Relaxed structures: Cmcm DyCl3(021) on Fd-3m Si(111)

1 cell of DyCl3(021) on 3 of Si(111), with [100] along [10-1]; the film is strained by +1.7% and −3.3% in the plane and +1.4% along its normal. The learned potential PET-MAD placed the film on the substrate, for up to three pairs of terminations. DFT then relaxed up to 6 Å on each side of the interface, with the rest of the substrate held and the rest of the film rigid, and the same atoms of each slab alone.

The interface (24 Cl, 8 Dy, 3 H and 48 Si atoms), relaxed in r2SCAN+rVV10:
83
Lattice="3.8403 0 0 -1.9202 9.9774 0 0 0 60.48" pbc="T T F"
H 0.012 0.006 7.288
H 1.932 3.332 7.288
H 0.012 6.657 7.288
Si 0.009 0.004 8.782
Si 1.929 3.33 8.782
Si 0.009 6.656 8.782
Si 1.928 1.111 9.538
Si 0.008 4.437 9.538
Si 1.928 7.763 9.538
Si 1.929 1.112 11.887
Si 0.009 4.438 11.887
Si 1.929 7.764 11.887
Si 0.01 2.22 12.666
Si 1.93 5.546 12.666
Si 0.01 8.872 12.666
Si 0 2.217 15.013
Si 1.92 5.543 15.013
Si 0 8.869 15.013
Si 0 0 15.797
Si 1.92 3.326 15.797
Si 0 6.652 15.797
Si 0 0 18.149
Si 1.92 3.326 18.149
Si 0 6.652 18.149
Si 1.92 1.109 18.933
Si 0 4.434 18.933
Si 1.92 7.76 18.933
Si 1.92 1.109 21.284
Si 0 4.434 21.284
Si 1.92 7.76 21.284
Si 0 2.217 22.068
Si 1.92 5.543 22.068
Si 0 8.869 22.068
Si 0 2.217 24.42
Si 1.92 5.543 24.42
Si 0 8.869 24.42
Si 0 0 25.204
Si 1.92 3.326 25.204
Si 0 6.652 25.204
Si 1.907 3.355 27.537
Si 3.837 0.001 27.586
Si -0.008 6.697 27.568
Si 1.916 1.143 28.333
Si -0.016 4.473 28.279
Si 1.912 7.774 28.428
Si -0.036 4.515 30.6
Si 1.913 1.029 30.706
Si 1.901 7.632 30.84
Si -0.007 2.28 31.243
Si -0.018 8.785 31.422
Si 1.879 5.398 31.649
Cl 0 2.657 33.436
Cl -0.15 6.675 34.295
Dy 1.764 4.786 34.587
Cl 1.747 9.374 35.179
Cl -0.175 3.832 36.198
Dy -0.173 8.393 36.739
Cl 1.752 6.416 36.938
Cl 1.738 1.173 37.359
Cl 1.739 8.915 38.689
Cl 1.736 3.696 39.168
Dy -0.184 1.701 39.325
Cl -0.183 6.236 40.123
Cl 1.736 0.64 40.824
Dy 1.737 5.175 41.623
Cl -0.184 3.18 41.779
Cl 1.736 7.931 42.27
Cl -0.184 5.659 43.584
Cl 3.657 0.433 44.074
Dy -0.184 8.416 44.231
Cl 1.737 2.974 45.03
Cl 1.736 7.355 45.731
Dy -0.184 1.913 46.529
Cl -0.184 9.895 46.686
Cl -0.184 4.668 47.176
Cl 1.736 2.406 48.485
Cl -0.182 7.179 48.986
Dy 1.737 5.162 49.152
Cl 1.737 9.836 49.89
Cl -0.182 4.108 50.639
Dy -0.185 8.702 51.387
Cl 1.738 6.715 51.636
Cl 1.736 9.566 53.108

The strained slab of Cmcm DyCl3(021) alone (24 Cl and 8 Dy atoms), relaxed in r2SCAN+rVV10:
32
Lattice="3.8403 0 0 -1.9202 9.9774 0 0 0 33.6" pbc="T T F"
Cl -0.216 4.115 6.629
Cl -0.215 6.95 8.11
Dy 1.705 4.964 8.348
Cl 1.705 9.542 9.095
Cl -0.215 3.813 9.842
Dy -0.215 8.484 10.584
Cl 1.706 6.462 10.736
Cl 1.705 1.254 11.267
Cl 1.705 8.96 12.546
Cl 1.705 3.769 13.052
Dy -0.215 1.774 13.209
Cl -0.215 6.309 14.008
Cl 1.705 0.713 14.709
Dy 1.705 5.248 15.508
Cl -0.215 3.253 15.664
Cl 1.705 8.004 16.155
Cl -0.215 5.732 17.468
Cl 3.625 0.506 17.959
Dy -0.215 8.489 18.115
Cl 1.705 3.047 18.914
Cl 1.705 7.428 19.615
Dy -0.215 1.986 20.414
Cl -0.215 9.968 20.57
Cl -0.215 4.742 21.061
Cl 1.704 2.479 22.369
Cl -0.213 7.252 22.871
Dy 1.706 5.235 23.036
Cl 1.706 9.909 23.774
Cl -0.214 4.181 24.523
Dy -0.217 8.775 25.271
Cl 1.706 6.788 25.521
Cl 1.704 9.639 26.993

The interface (24 Cl, 8 Dy, 3 H and 48 Si atoms), relaxed in r2SCAN+rVV10:
83
Lattice="3.8403 0 0 -1.9202 9.9774 0 0 0 60.48" pbc="T T F"
H 0.012 0.006 7.086
H 1.932 3.332 7.086
H 0.012 6.657 7.086
Si 0.009 0.004 8.58
Si 1.929 3.33 8.58
Si 0.009 6.656 8.58
Si 1.928 1.111 9.336
Si 0.008 4.437 9.336
Si 1.928 7.763 9.336
Si 1.929 1.112 11.685
Si 0.009 4.438 11.685
Si 1.929 7.764 11.685
Si 0.01 2.22 12.464
Si 1.93 5.546 12.464
Si 0.01 8.872 12.464
Si 0 2.217 14.811
Si 1.92 5.543 14.811
Si 0 8.869 14.811
Si 0 0 15.595
Si 1.92 3.326 15.595
Si 0 6.652 15.595
Si 0 0 17.947
Si 1.92 3.326 17.947
Si 0 6.652 17.947
Si 1.92 1.109 18.731
Si 0 4.434 18.731
Si 1.92 7.76 18.731
Si 1.92 1.109 21.082
Si 0 4.434 21.082
Si 1.92 7.76 21.082
Si 0 2.217 21.866
Si 1.92 5.543 21.866
Si 0 8.869 21.866
Si 0 2.217 24.218
Si 1.92 5.543 24.218
Si 0 8.869 24.218
Si 0 0 25.002
Si 1.92 3.326 25.002
Si 0 6.652 25.002
Si -0.002 6.614 27.329
Si -0.004 0.019 27.355
Si 1.917 3.35 27.404
Si 1.917 7.754 28.02
Si 1.916 1.121 28.164
Si -0.003 4.438 28.248
Si 1.916 7.627 30.337
Si 1.915 1.157 30.568
Si -0.007 4.534 30.642
Si -0.004 8.81 30.931
Si -0.006 2.261 31.217
Si 1.913 5.611 31.54
Cl -0.01 8.258 33.14
Cl -0.011 4.806 34.433
Dy 1.909 6.647 34.46
Cl 1.909 9.703 35.218
Cl -0.012 7.322 36.345
Cl -0.013 2.18 36.999
Dy 1.908 0.156 37.146
Cl 1.907 4.734 37.914
Cl 1.908 9.027 38.612
Dy -0.013 3.661 39.415
Cl 1.907 1.666 39.571
Cl -0.013 6.417 40.062
Cl 1.907 4.145 41.376
Cl -0.013 8.897 41.866
Dy 1.907 6.902 42.023
Cl -0.013 1.46 42.822
Cl -0.013 5.841 43.523
Dy 1.907 0.399 44.321
Cl 1.907 8.381 44.478
Cl 1.907 3.155 44.968
Cl -0.013 0.883 46.282
Cl 1.907 5.634 46.772
Dy -0.013 3.639 46.929
Cl -0.014 8.214 47.694
Cl 1.907 2.599 48.434
Dy 1.906 7.182 49.206
Cl -0.012 5.179 49.387
Cl 1.906 9.956 49.819
Cl -0.014 7.68 51.185
Dy 1.906 0.535 51.741
Cl -0.011 2.455 51.868
Cl 1.906 9.555 53.36

The strained slab of Cmcm DyCl3(021) alone (24 Cl and 8 Dy atoms), relaxed in r2SCAN+rVV10:
32
Lattice="3.8403 0 0 -1.9202 9.9774 0 0 0 33.6" pbc="T T F"
Cl -0.016 7.744 6.612
Cl -0.013 4.864 8.101
Dy 1.904 6.787 8.227
Cl 1.905 9.615 8.786
Cl -0.015 7.335 10.152
Cl -0.015 2.136 10.585
Dy 1.904 0.134 10.763
Cl 1.905 4.715 11.54
Cl 1.905 9.077 12.275
Dy -0.015 3.674 13.043
Cl 1.905 1.679 13.2
Cl -0.016 6.43 13.69
Cl 1.905 4.158 15.004
Cl -0.015 8.91 15.494
Dy 1.905 6.915 15.651
Cl -0.015 1.473 16.45
Cl -0.015 5.854 17.151
Dy 1.905 0.412 17.949
Cl 1.905 8.394 18.106
Cl 1.905 3.167 18.596
Cl -0.015 0.896 19.91
Cl 1.905 5.647 20.4
Dy -0.015 3.652 20.557
Cl -0.016 8.227 21.322
Cl 1.905 2.612 22.062
Dy 1.903 7.195 22.834
Cl -0.015 5.192 23.015
Cl 1.904 9.969 23.447
Cl -0.017 7.692 24.813
Dy 1.904 0.547 25.369
Cl -0.014 2.467 25.496
Cl 1.903 9.568 26.988
